Relaxed surfaces of Th2NiRu (P21/m)

Miller indices refer to the conventional cell with roughly a = 5.9 Å, b = 4.2 Å, c = 7.6 Å, beta = 108.7°. A slab's termination, or an adsorbate's site, needn't be the most stable one. Unless it was free, the lattice is the bulk crystal's, which may come from another functional.

A (001) slab (4 Ni, 4 Ru and 8 Th atoms), relaxed in RPBE:
16
Lattice="4.1726 0 0 0 6.0088 0 0 0 29.1645" pbc="T T F"
Th 3.129 5.617 7.924
Ni 3.129 2.752 8.925
Ru 1.043 4.702 9.334
Th 1.043 1.532 10.42
Th 3.129 4.448 11.428
Ru 3.129 1.341 12.462
Ni 1.043 3.34 13.106
Th 1.043 0.321 14.059
Th 3.129 3.239 15.106
Ni 3.129 0.22 16.059
Ru 1.043 2.218 16.702
Th 1.043 5.121 17.736
Th 3.129 2.027 18.744
Ru 3.129 4.866 19.831
Ni 1.043 0.808 20.24
Th 1.043 3.952 21.24

A (001) slab with S added as an adsorbate (8 Ni, 8 Ru, 1 S and 16 Th atoms), relaxed in RPBE with the first 16 atoms held:
33
Lattice="4.1726 6.0088 0 -4.1726 6.0088 0 0 0 29.1645" pbc="T T F"
Th -1.043 5.617 6.674
Th 3.129 5.617 6.674
Ni -1.043 2.752 7.675
Ni -1.043 8.76 7.675
Ru -3.129 4.702 8.084
Ru 1.043 4.702 8.084
Th 1.043 1.532 9.17
Th 1.043 7.541 9.17
Th -1.043 4.448 10.178
Th -1.043 10.457 10.178
Ru -1.043 7.35 11.212
Ru 3.129 7.35 11.212
Ni 1.043 3.34 11.856
Ni 1.043 9.349 11.856
Th -3.129 6.329 12.809
Th 1.043 6.329 12.809
Th -1.043 3.228 13.845
Th -1.043 9.266 13.844
Ni -1.043 6.231 14.77
Ni 3.129 6.219 14.838
Ru 1.04 2.214 15.41
Ru 1.046 8.223 15.41
Th -3.081 5.102 16.497
Th 0.995 5.102 16.497
Th -1.043 8.067 17.416
Th -1.043 1.99 17.542
Ru -1.043 4.717 18.524
Ru 3.129 5.055 18.501
Ni -2.825 6.784 19.192
Ni 0.738 6.784 19.192
Th 1.185 3.974 20.03
Th 0.902 9.983 20.03
S -1.043 7.795 20.43

A (001) slab with S added as an adsorbate (8 Ni, 8 Ru, 1 S and 16 Th atoms), relaxed in RPBE with the first 16 atoms held:
33
Lattice="4.1726 6.0088 0 -4.1726 6.0088 0 0 0 29.1645" pbc="T T F"
Th -1.043 5.617 6.674
Th 3.129 5.617 6.674
Ni -1.043 2.752 7.675
Ni -1.043 8.76 7.675
Ru -3.129 4.702 8.084
Ru 1.043 4.702 8.084
Th 1.043 1.532 9.17
Th 1.043 7.541 9.17
Th -1.043 4.448 10.178
Th -1.043 10.457 10.178
Ru -1.043 7.35 11.212
Ru 3.129 7.35 11.212
Ni 1.043 3.34 11.856
Ni 1.043 9.349 11.856
Th -3.129 6.329 12.809
Th 1.043 6.329 12.809
Th -1.035 3.227 13.847
Th -1.052 9.235 13.847
Ni -1.031 6.225 14.804
Ni 3.117 6.225 14.804
Ru 1.043 8.197 15.441
Ru 1.043 2.193 15.513
Th 1.043 5.032 16.45
Th -3.13 5.169 16.491
Th -1.161 2.071 17.498
Th -0.926 8.08 17.497
Ru -1.075 4.931 18.467
Ru 3.16 4.931 18.467
Ni -3.129 7.117 18.847
Ni 1.043 6.556 18.901
Th 1.042 3.898 20.051
Th -3.132 4.681 20.188
S -3.131 7.344 21.12

A (001) slab with S added as an adsorbate (8 Ni, 8 Ru, 1 S and 16 Th atoms), relaxed in RPBE with the first 16 atoms held:
33
Lattice="4.1726 6.0088 0 -4.1726 6.0088 0 0 0 29.1645" pbc="T T F"
Th -1.043 5.617 6.674
Th 3.129 5.617 6.674
Ni -1.043 2.752 7.675
Ni -1.043 8.76 7.675
Ru -3.129 4.702 8.084
Ru 1.043 4.702 8.084
Th 1.043 1.532 9.17
Th 1.043 7.541 9.17
Th -1.043 4.448 10.178
Th -1.043 10.457 10.178
Ru -1.043 7.35 11.212
Ru 3.129 7.35 11.212
Ni 1.043 3.34 11.856
Ni 1.043 9.349 11.856
Th -3.129 6.329 12.809
Th 1.043 6.329 12.809
Th -1.043 3.23 13.843
Th -1.043 9.254 13.858
Ni -1.042 6.216 14.795
Ni 3.13 6.221 14.833
Ru 1.043 2.183 15.437
Ru 1.046 8.192 15.434
Th -3.087 5.081 16.5
Th 1.003 5.088 16.501
Th -1.049 8.021 17.449
Th -1.038 2.022 17.527
Ru 3.128 4.892 18.4
Ru -1.041 4.82 18.514
Ni -3.103 6.745 18.925
Ni 1.015 6.79 18.931
Th 1.189 4.006 20.109
Th 0.889 9.972 20.105
S -1.051 9.505 21.915

A (001) slab (8 Ni, 8 Ru and 16 Th atoms), relaxed in RPBE with the first 16 atoms held:
32
Lattice="4.1726 6.0088 0 -4.1726 6.0088 0 0 0 29.1645" pbc="T T F"
Th -1.043 5.617 6.674
Th 3.129 5.617 6.674
Ni -1.043 2.752 7.675
Ni -1.043 8.76 7.675
Ru -3.129 4.702 8.084
Ru 1.043 4.702 8.084
Th 1.043 1.532 9.17
Th 1.043 7.541 9.17
Th -1.043 4.448 10.178
Th -1.043 10.457 10.178
Ru -1.043 7.35 11.212
Ru 3.129 7.35 11.212
Ni 1.043 3.34 11.856
Ni 1.043 9.349 11.856
Th -3.129 6.329 12.809
Th 1.043 6.329 12.809
Th -1.042 3.241 13.858
Th -1.044 9.249 13.858
Ni -1.041 6.232 14.812
Ni 3.128 6.233 14.812
Ru 1.043 8.225 15.447
Ru 1.043 2.214 15.456
Th -3.13 5.12 16.491
Th 1.043 5.115 16.494
Th -1.047 2.022 17.496
Th -1.039 8.03 17.498
Ru -1.042 4.858 18.583
Ru 3.128 4.858 18.582
Ni -3.131 6.803 18.994
Ni 1.045 6.815 18.999
Th 1.044 3.948 19.995
Th 1.043 9.954 19.998
